Relaxed structures from a DFT study of Fe on Al's site at the threading screw (c-type) dislocation in AlN (P63mc)

They can include metastable forms and reference structures, such as a clean host or a free molecule. Learned potentials proposed many of the starting structures, and made any amorphous part.

The defect in the dipole's cell (Al335FeN336, charge -2, net moment 3 μB), relaxed in r2SCAN:
672
Lattice="17.0646 -18.8737 2.4891 20.2065 18.8737 -2.4891 0 0 9.9566" pbc="T T T"
N 26.644 11.69 -1.413
N 15.878 14.3 -1.37
N 17.39 11.655 -1.343
N 20.463 11.689 -1.205
N 23.554 11.696 -1.232
N 18.907 14.405 -1.089
Al 14.237 9.885 -1.039
N 22.003 14.404 -1.037
Al 26.67 9.884 -0.873
Al 15.807 7.219 -0.835
Al 25.119 7.191 -0.758
Al 17.359 9.878 -0.775
Al 15.807 12.54 -0.839
N 20.429 17.109 -0.766
Al 18.909 7.185 -0.658
Al 20.456 9.886 -0.658
Al 23.561 9.888 -0.693
Al 25.115 12.58 -0.669
Al 17.357 4.501 -0.568
Al 22.015 7.185 -0.632
Al 18.895 12.586 -0.624
Al 22.003 12.585 -0.568
Al 20.466 4.49 -0.482
Al 23.585 4.483 -0.544
Al 17.311 15.272 -0.493
Al 20.435 15.277 -0.37
N 34.357 1.811 -0.204
N 4.906 4.503 -0.099
Al 1.783 0.881 0.113
Al 4.885 0.882 0.104
N 31.199 1.861 0.13
N 7.974 4.607 0.098
Al 26.567 -0.96 0.225
Al 14.127 -0.92 0.195
Al 35.936 0.875 0.176
N 9.33 2.068 0.174
N 32.847 4.537 0.238
Al 7.932 0.928 0.258
Al 32.766 0.86 0.349
N 9.595 7.195 0.394
Al 15.776 -3.576 0.491
Al 25.095 -3.603 0.481
Al 6.446 3.594 0.488
N 11.153 9.874 0.525
N 29.769 -4.557 0.605
N 11.069 -4.492 0.605
N 11.157 4.494 0.585
Al 29.629 -1.502 0.656
Al 11.063 1.501 0.671
N 29.719 4.531 0.678
N 12.711 7.194 0.749
Al 12.671 -3.522 0.825
Al 7.977 6.345 0.805
Al 26.607 -6.362 0.861
Al 28.081 -3.804 0.887
Al 31.32 3.559 0.938
Al 9.444 3.768 0.883
N 28.188 7.207 0.876
N 14.264 9.885 0.861
N 12.875 1.956 1.036
N 26.634 9.885 1.026
N 7.978 -4.481 1.064
N 31.426 -1.977 1.076
N 14.285 4.548 1.088
N 26.607 4.516 1.09
N 15.822 7.201 1.066
N 25.081 7.199 1.139
N 17.375 9.881 1.123
N 15.839 12.562 1.053
Al 11.135 -6.278 1.184
Al 29.743 -6.311 1.248
N 9.557 -1.737 1.232
N 28.164 1.819 1.157
Al 11.12 6.301 1.159
N 18.91 7.173 1.243
N 20.457 9.891 1.243
N 23.544 9.899 1.208
N 25.092 12.599 1.233
Al 9.575 -8.983 1.324
N 17.353 4.468 1.332
Al 29.782 6.294 1.287
N 21.999 7.182 1.27
Al 12.678 8.997 1.301
N 18.917 12.603 1.275
N 22.002 12.603 1.331
N 4.898 -4.473 1.356
N 20.451 4.467 1.419
N 23.547 4.474 1.359
Al 14.231 11.697 1.442
N 17.359 15.316 1.397
Al 9.564 -3.618 1.521
N 6.421 -1.773 1.539
N 25.088 1.771 1.528
Al 28.199 3.644 1.531
Al 28.223 8.987 1.468
N 20.451 15.303 1.526
Al 8.016 -6.297 1.557
Al 31.339 -3.703 1.583
N 15.777 1.746 1.57
Al 12.708 3.679 1.553
Al 14.241 6.342 1.564
Al 26.661 6.305 1.626
Al 15.792 9.006 1.607
N 3.338 -1.768 1.685
N 34.338 -1.747 1.697
N 18.89 1.764 1.655
N 21.999 1.764 1.654
Al 25.105 8.986 1.715
Al 17.349 11.68 1.738
Al 26.652 11.654 1.67
Al 15.748 14.39 1.706
Al 17.341 6.294 1.801
Al 23.561 6.288 1.845
Al 18.901 8.982 1.792
Al 22.004 8.986 1.828
Al 23.553 11.684 1.846
Al 6.462 -3.608 1.926
Al 15.78 3.606 1.905
Al 25.123 3.599 1.928
Al 20.454 6.286 1.9
Al 20.446 11.687 1.871
N 17.308 -0.931 1.981
N 20.426 -0.928 1.961
N 23.516 -0.939 1.977
N 1.783 0.924 2.013
N 4.891 0.93 2.01
Al 29.471 0.909 2.003
Al 18.87 14.39 1.986
Al 21.992 14.38 2.039
Al 3.346 -3.6 2.089
N 14.102 -0.975 2.115
N 26.525 -0.949 2.076
N 7.939 0.942 2.124
N 35.928 0.927 2.069
Al 18.895 3.597 2.06
Al 22.01 3.593 2.067
N 18.876 -3.612 2.249
Al 7.87 -0.883 2.236
Al 10.662 -0.711 2.209
Al 14.146 0.947 2.18
Al 26.603 0.881 2.177
N 18.86 -14.378 2.348
N 21.988 -3.619 2.255
N 29.414 -0.8 2.256
Al 17.328 0.91 2.324
Al 20.449 0.906 2.348
Al 23.561 0.902 2.318
N 32.718 0.946 2.255
Al 20.416 17.072 2.299
N 20.431 -6.299 2.429
N 15.758 -3.615 2.386
N 25.098 -3.634 2.388
Al 32.595 -1.014 2.442
Al 1.771 -0.912 2.399
Al 4.877 -0.912 2.351
Al 35.895 -0.92 2.418
N 10.97 1.004 2.434
N 6.466 3.619 2.394
N 15.741 -14.372 2.451
N 17.314 -11.686 2.527
N 20.422 -11.682 2.49
N 18.875 -8.99 2.521
N 21.979 -8.984 2.547
N 17.323 -6.296 2.49
N 23.545 -6.312 2.515
N 23.519 -11.653 2.604
N 15.772 -8.993 2.639
N 14.208 -11.661 2.708
N 25.099 -9.004 2.722
N 14.214 -6.331 2.694
N 12.642 -3.675 2.73
N 28.193 -3.684 2.741
Al 15.75 -1.766 2.723
Al 18.879 -1.781 2.651
Al 21.984 -1.786 2.656
Al 3.334 1.778 2.692
N 9.549 3.695 2.743
N 8.022 6.322 2.705
N 26.649 -6.333 2.761
Al 25.06 -1.792 2.757
Al 34.351 1.739 2.84
Al 6.423 1.784 2.784
N 31.303 3.71 2.831
Al 17.305 -15.301 2.9
Al 20.41 -15.299 2.87
N 12.648 -8.979 2.894
Al 20.438 -4.479 2.899
Al 18.871 -12.601 3.044
N 11.085 -11.66 3.007
Al 17.336 -4.476 2.962
Al 23.543 -4.488 2.971
Al 28.135 -1.809 2.963
Al 4.898 4.482 2.976
Al 14.199 -15.307 3.079
Al 21.966 -12.59 3.084
Al 20.427 -9.89 3.108
Al 18.886 -7.184 3.067
Al 21.981 -7.179 3.086
N 11.088 -6.293 3.086
N 29.768 -6.31 3.144
Al 9.488 1.851 3.053
N 11.16 6.274 3.06
Al 15.77 -12.6 3.153
Al 17.334 -9.899 3.151
Al 23.516 -9.872 3.217
N 9.537 -8.978 3.222
Al 15.796 -7.2 3.197
Al 14.248 -4.532 3.177
Al 26.632 -4.51 3.239
Al 7.971 4.522 3.229
N 29.739 6.313 3.186
N 12.714 8.968 3.202
Al 14.234 -9.884 3.336
Al 25.078 -7.197 3.258
Al 12.729 -1.952 3.313
Al 32.895 4.542 3.289
N 14.275 11.672 3.342
Al 12.675 -12.575 3.4
N 9.424 -3.72 3.39
N 31.363 -3.69 3.403
Al 31.392 1.966 3.42
N 28.072 3.744 3.413
N 28.194 9 3.367
Al 26.635 -9.882 3.462
Al 12.683 -7.194 3.483
N 7.958 -6.324 3.458
N 12.675 3.525 3.451
N 14.254 6.269 3.459
N 26.61 6.339 3.528
Al 9.566 7.193 3.465
N 15.815 8.972 3.505
Al 11.126 -9.887 3.632
Al 28.192 -7.191 3.56
N 25.083 9 3.615
Al 11.13 9.894 3.604
N 17.38 11.672 3.634
N 26.637 11.676 3.571
N 15.858 14.385 3.607
Al 11.104 -4.507 3.672
Al 29.773 -4.474 3.707
N 29.641 1.43 3.723
Al 11.076 4.497 3.682
Al 29.753 4.498 3.748
N 17.355 6.264 3.7
N 23.539 6.277 3.748
N 18.914 8.969 3.691
N 22.002 8.981 3.73
N 23.551 11.7 3.746
Al 9.569 -7.202 3.843
N 6.426 -3.574 3.835
N 10.962 -1.371 3.801
N 15.793 3.561 3.796
N 25.076 3.576 3.839
N 20.452 6.268 3.8
Al 12.668 7.193 3.838
N 20.463 11.687 3.773
Al 28.219 7.202 3.946
Al 14.233 9.893 3.937
N 18.922 14.394 3.888
N 22.012 14.404 3.941
N 3.337 -3.571 3.988
N 26.575 0.865 4.039
N 18.894 3.569 3.959
N 21.99 3.568 3.967
N 7.897 -0.868 4.082
N 14.139 0.867 4.095
Al 14.207 4.49 4.142
Al 15.783 7.193 4.141
Al 26.663 9.878 4.109
Al 15.798 12.584 4.107
Al 7.965 -4.592 4.18
Al 9.283 -2.052 4.213
N 4.872 -0.878 4.25
N 17.32 0.876 4.218
N 20.439 0.877 4.247
N 23.535 0.87 4.22
Al 27.986 2.035 4.189
Al 26.619 4.582 4.214
Al 25.095 7.216 4.224
Al 17.345 9.883 4.198
N 20.476 17.107 4.204
N 1.782 -0.879 4.296
N 35.938 -0.872 4.306
N 32.766 -0.784 4.327
Al 12.484 1.773 4.257
Al 18.894 7.184 4.318
Al 22.002 7.19 4.348
Al 20.45 9.886 4.32
Al 23.553 9.896 4.287
Al 25.115 12.583 4.309
Al 4.894 -4.501 4.434
Al 17.325 4.492 4.407
Al 23.553 4.494 4.438
Al 18.897 12.582 4.354
Al 22.003 12.586 4.41
Al 20.447 4.491 4.496
Al 17.352 15.279 4.467
N 15.815 -1.822 4.618
N 18.904 -1.811 4.55
N 22.018 -1.814 4.557
N 3.366 1.806 4.592
Al 15.723 1.803 4.591
Al 25.105 1.794 4.644
Al 20.451 15.276 4.602
Al 6.422 -1.808 4.675
N 25.162 -1.817 4.66
Al 34.295 -1.772 4.709
N 6.506 1.805 4.685
Al 18.88 1.804 4.724
Al 22.002 1.8 4.733
N 34.428 1.84 4.737
N 17.305 -15.266 4.8
N 20.419 -15.265 4.77
N 20.45 -4.5 4.8
Al 3.33 -1.807 4.768
N 28.373 -1.84 4.835
N 18.874 -12.581 4.945
N 17.34 -4.504 4.861
N 23.574 -4.506 4.874
Fe 30.51 -1.265 4.884
N 9.686 1.852 4.91
N 4.93 4.494 4.879
N 14.186 -15.266 4.973
N 21.983 -12.574 4.986
N 20.436 -9.886 5.009
N 18.889 -7.195 4.968
N 22 -7.19 4.987
Al 20.463 -0.886 5.039
N 15.76 -12.577 5.053
N 17.331 -9.896 5.051
N 23.544 -9.879 5.116
N 15.793 -7.221 5.096
N 14.273 -4.608 5.073
N 26.704 -4.514 5.131
N 12.919 -2.069 5.144
Al 17.362 -0.882 5.053
Al 23.586 -0.886 5.061
Al 26.792 -0.917 5.136
Al 1.799 0.881 5.09
Al 4.92 0.879 5.092
Al 35.962 0.878 5.142
N 8.051 4.509 5.12
Al 17.281 -17.102 5.209
N 14.215 -9.869 5.235
N 25.116 -7.205 5.155
Al 14.317 -0.926 5.221
Al 8.116 0.922 5.188
N 32.897 4.618 5.187
N 12.658 -12.525 5.291
Al 18.903 -3.578 5.327
Al 22.011 -3.581 5.331
Al 32.911 0.89 5.332
N 31.526 2.074 5.259
Al 18.861 -14.401 5.426
N 26.67 -9.895 5.361
N 12.654 -7.196 5.386
N 9.608 7.184 5.363
Al 15.756 -14.406 5.528
N 11.095 -9.876 5.532
N 28.241 -7.208 5.458
Al 20.444 -6.277 5.508
Al 15.803 -3.593 5.452
Al 25.124 -3.582 5.474
Al 6.47 3.577 5.481
N 11.157 9.866 5.502
Al 17.328 -11.701 5.604
Al 20.423 -11.691 5.568
Al 18.886 -8.987 5.598
Al 21.98 -8.976 5.628
Al 17.349 -6.284 5.565
Al 23.549 -6.279 5.597
N 11.093 -4.493 5.571
N 29.842 -4.488 5.619
Al 11.189 -1.495 5.649
N 11.178 4.494 5.575
Al 23.512 -11.672 5.691
Al 15.8 -8.999 5.719
N 9.541 -7.19 5.744
Al 29.836 1.318 5.682
N 29.729 4.527 5.651
N 12.708 7.181 5.735
Al 14.237 -11.67 5.783
Al 25.087 -8.985 5.799
Al 14.274 -6.343 5.787
Al 26.656 -6.286 5.829
Al 28.245 -3.522 5.796
Al 9.576 3.527 5.803
Al 8.016 6.29 5.776
N 28.186 7.219 5.847
N 14.266 9.87 5.837
Al 12.806 -3.764 5.859
Al 12.682 -8.99 5.972
N 9.378 -1.954 6.025
N 28.034 1.919 6.013
Al 31.414 3.746 5.971
N 14.274 4.482 6.025
N 15.817 7.18 6.037
N 26.645 9.907 6.008
N 15.855 12.525 6.005
Al 11.125 -11.677 6.091
Al 11.133 -6.295 6.15
N 7.967 -4.545 6.084
N 26.62 4.542 6.115
Al 11.117 6.282 6.149
N 25.083 7.211 6.124
N 17.377 9.864 6.096
Al 29.755 -6.264 6.217
N 12.692 1.74 6.192
N 18.911 7.17 6.219
N 22.003 7.181 6.249
N 20.46 9.888 6.221
N 23.547 9.905 6.187
N 25.104 12.61 6.208
Al 9.576 -8.988 6.299
N 4.901 -4.467 6.334
N 17.353 4.471 6.31
N 23.552 4.47 6.338
Al 29.776 6.307 6.25
Al 12.68 8.985 6.279
N 18.922 12.593 6.256
N 22.009 12.603 6.31
N 20.456 4.466 6.397
Al 28.228 8.999 6.446
Al 14.243 11.671 6.416
N 17.386 15.303 6.373
Al 9.544 -3.674 6.543
Al 31.362 -3.563 6.537
N 25.123 1.739 6.545
N 15.825 1.773 6.495
Al 12.686 3.622 6.483
Al 14.236 6.3 6.518
N 20.469 15.302 6.501
Al 8.011 -6.337 6.559
N 34.497 -1.764 6.612
N 6.476 -1.745 6.572
N 31.493 -1.695 6.587
N 18.907 1.767 6.626
N 22.014 1.761 6.635
Al 28.212 3.642 6.564
Al 26.665 6.328 6.622
Al 15.792 8.987 6.58
Al 26.675 11.688 6.648
N 3.366 -1.765 6.67
Al 25.112 9 6.696
Al 17.362 11.652 6.715
Al 15.847 14.278 6.711
Al 17.343 6.293 6.779
Al 23.566 6.287 6.825
Al 18.905 8.975 6.769
Al 22.009 8.986 6.807
Al 23.564 11.691 6.824
Al 6.471 -3.603 6.905
N 20.46 -0.928 6.939
Al 15.787 3.609 6.882
Al 25.132 3.589 6.906
Al 20.457 6.285 6.878
Al 20.455 11.682 6.851
N 17.356 -0.931 6.958
N 23.58 -0.939 6.956
N 1.813 0.926 6.992
N 4.936 0.931 6.988
Al 18.901 3.598 7.035
Al 22.017 3.591 7.048
Al 18.898 14.378 6.967
Al 22.009 14.38 7.018
N 17.313 -17.063 7.109
Al 3.356 -3.598 7.07
N 26.789 -1.007 7.056
N 14.312 -0.939 7.085
Al 26.753 0.91 7.15
N 35.975 0.933 7.053
N 8.144 0.975 7.109
N 18.894 -3.612 7.228
N 22.007 -3.62 7.231
Al 8.106 -0.945 7.176
Al 11.573 0.731 7.171
Al 14.371 0.888 7.194
N 32.903 0.971 7.224
N 18.873 -14.378 7.327
Al 4.922 -0.909 7.332
Al 33.037 -0.871 7.329
Al 30.29 -0.538 7.315
Al 17.367 0.911 7.298
Al 20.466 0.907 7.326
Al 23.585 0.901 7.305
Al 20.457 17.065 7.292
N 15.76 -14.361 7.428
N 20.441 -6.3 7.408
N 15.783 -3.618 7.358
N 25.125 -3.636 7.368
N 11.288 -0.986 7.401
Al 1.808 -0.91 7.377
Al 35.992 -0.914 7.395
N 6.487 3.614 7.378
N 17.324 -11.682 7.504
N 20.433 -11.687 7.469
N 18.882 -8.991 7.499
N 21.99 -8.992 7.527
N 17.334 -6.299 7.466
N 23.554 -6.31 7.496
N 23.543 -11.684 7.587
N 15.78 -8.984 7.619
Al 18.91 -1.781 7.633
Al 22.02 -1.786 7.629
N 14.225 -11.635 7.682
N 25.104 -9.012 7.696
N 26.663 -6.35 7.718
N 14.23 -6.317 7.688
N 12.7 -3.689 7.719
N 28.244 -3.699 7.699
Al 15.824 -1.782 7.743
Al 25.152 -1.78 7.691
N 29.818 1.164 7.668
Al 3.363 1.779 7.666
Al 6.494 1.766 7.72
N 9.605 3.676 7.709
N 8.033 6.328 7.668
Al 20.425 -15.3 7.847
N 31.343 3.735 7.844
Al 17.316 -15.299 7.876
N 12.651 -8.97 7.872
Al 17.351 -4.482 7.937
Al 20.451 -4.48 7.877
Al 34.427 1.79 7.851
Al 14.216 -15.286 8.04
Al 18.878 -12.601 8.023
N 11.092 -11.647 7.993
Al 18.893 -7.185 8.046
Al 23.557 -4.483 7.954
Al 12.76 -1.842 8.021
Al 4.91 4.474 7.957
Al 15.779 -12.59 8.128
Al 21.977 -12.599 8.065
Al 17.34 -9.896 8.131
Al 20.433 -9.893 8.087
Al 21.99 -7.183 8.064
N 11.092 -6.267 8.051
N 29.786 -6.33 8.115
N 11.163 6.291 8.051
Al 23.528 -9.891 8.192
N 9.541 -8.959 8.201
Al 15.806 -7.194 8.184
Al 25.087 -7.205 8.227
Al 14.277 -4.515 8.204
Al 26.649 -4.537 8.177
Al 31.377 1.904 8.205
Al 7.999 4.532 8.158
N 29.742 6.312 8.151
N 12.716 8.972 8.179
Al 14.242 -9.867 8.316
Al 28.181 -1.967 8.271
Al 9.513 1.954 8.297
Al 32.923 4.542 8.306
N 28.197 8.995 8.346
N 14.277 11.657 8.318
Al 12.704 -12.528 8.383
Al 26.638 -9.894 8.436
N 31.445 -3.759 8.425
N 9.575 -3.518 8.442
N 12.826 3.721 8.354
N 14.295 6.322 8.419
Al 9.567 7.191 8.448
Al 12.687 -7.183 8.457
Al 28.196 -7.203 8.535
N 7.998 -6.265 8.455
N 28.211 3.569 8.46
N 26.647 6.291 8.516
N 15.829 8.984 8.481
Al 11.127 -9.873 8.612
Al 11.146 4.507 8.641
N 25.097 8.988 8.594
Al 11.126 9.876 8.583
Al 11.176 -4.488 8.668
Al 29.782 -4.532 8.676
Al 29.804 4.518 8.742
N 17.369 6.272 8.682
N 23.554 6.268 8.724
N 18.923 8.965 8.67
N 22.009 8.978 8.708
Al 9.585 -7.183 8.834
N 6.457 -3.559 8.796
N 29.87 -1.337 8.812
N 11.283 1.378 8.774
N 15.825 3.574 8.792
N 25.108 3.557 8.799
N 20.464 6.266 8.778
Al 12.684 7.202 8.805
N 18.915 3.569 8.935
N 22.011 3.567 8.946
Al 28.231 7.197 8.934
N 3.357 -3.57 8.969
N 14.348 0.87 9.042
Al 8.044 -4.484 9.138
N 8.111 -0.865 9.092
N 26.748 0.839 9.055
Al 14.286 4.593 9.14
Al 31.556 -2.045 9.196
N 4.928 -0.876 9.225
N 32.972 -0.849 9.177
N 17.374 0.877 9.198
N 20.465 0.877 9.225
N 23.579 0.869 9.199
Al 28.449 1.759 9.153
Al 12.963 2.054 9.18
Al 26.691 4.491 9.163
Al 9.764 -1.77 9.258
N 1.811 -0.88 9.277
N 35.987 -0.88 9.298
Al 4.925 -4.49 9.41
N 18.871 -1.809 9.533
N 21.979 -1.818 9.527
Al 6.526 -1.801 9.592
N 15.736 -1.806 9.645
N 25.051 -1.844 9.581
N 3.341 1.809 9.566
N 6.431 1.822 9.616
Al 15.825 1.809 9.63
Al 25.198 1.785 9.581
N 20.432 -15.264 9.747
Al 3.369 -1.806 9.741
Al 18.916 1.806 9.71
Al 22.035 1.799 9.709
N 17.32 -15.26 9.778
N 17.313 -4.496 9.84
N 20.432 -4.501 9.778
Al 34.416 -1.806 9.759
N 14.212 -15.241 9.947
N 18.876 -12.578 9.923
N 18.876 -7.191 9.947
N 23.542 -4.518 9.853
N 12.555 -1.851 9.878
N 15.766 -12.564 10.029
N 21.986 -12.581 9.965
N 17.324 -9.884 10.031
N 20.431 -9.887 9.987
N 21.985 -7.196 9.964
Al 17.323 -0.879 10.043
Al 20.438 -0.886 10.017
Al 23.532 -0.892 10.03
N 23.534 -9.892 10.09
N 15.768 -7.19 10.081
N 25.083 -7.248 10.126
N 26.597 -4.654 10.07
N 14.193 -4.509 10.095
N 27.91 -2.151 10.085
Al 17.314 -17.093 10.189
N 14.212 -9.861 10.215
N 12.669 -12.524 10.282
N 26.663 -9.903 10.339
Al 18.884 -3.577 10.305
Al 21.991 -3.582 10.31
Al 18.872 -14.398 10.404
N 12.64 -7.185 10.355
N 28.221 -7.234 10.438
Al 15.775 -14.388 10.505
Al 20.425 -11.692 10.546
N 11.094 -9.869 10.51
Al 17.336 -6.275 10.547
Al 20.434 -6.277 10.485
Al 17.331 -11.691 10.583
Al 18.882 -8.983 10.577
Al 21.976 -8.98 10.603
Al 23.535 -6.29 10.57
Al 23.515 -11.679 10.66
Al 15.791 -8.98 10.699
N 9.544 -7.182 10.731
Al 14.244 -11.662 10.768
Al 25.072 -9.009 10.777
Al 14.233 -6.288 10.759
Al 12.68 -8.977 10.95
Al 11.128 -11.672 11.064
N 17.29 -17.064 12.09
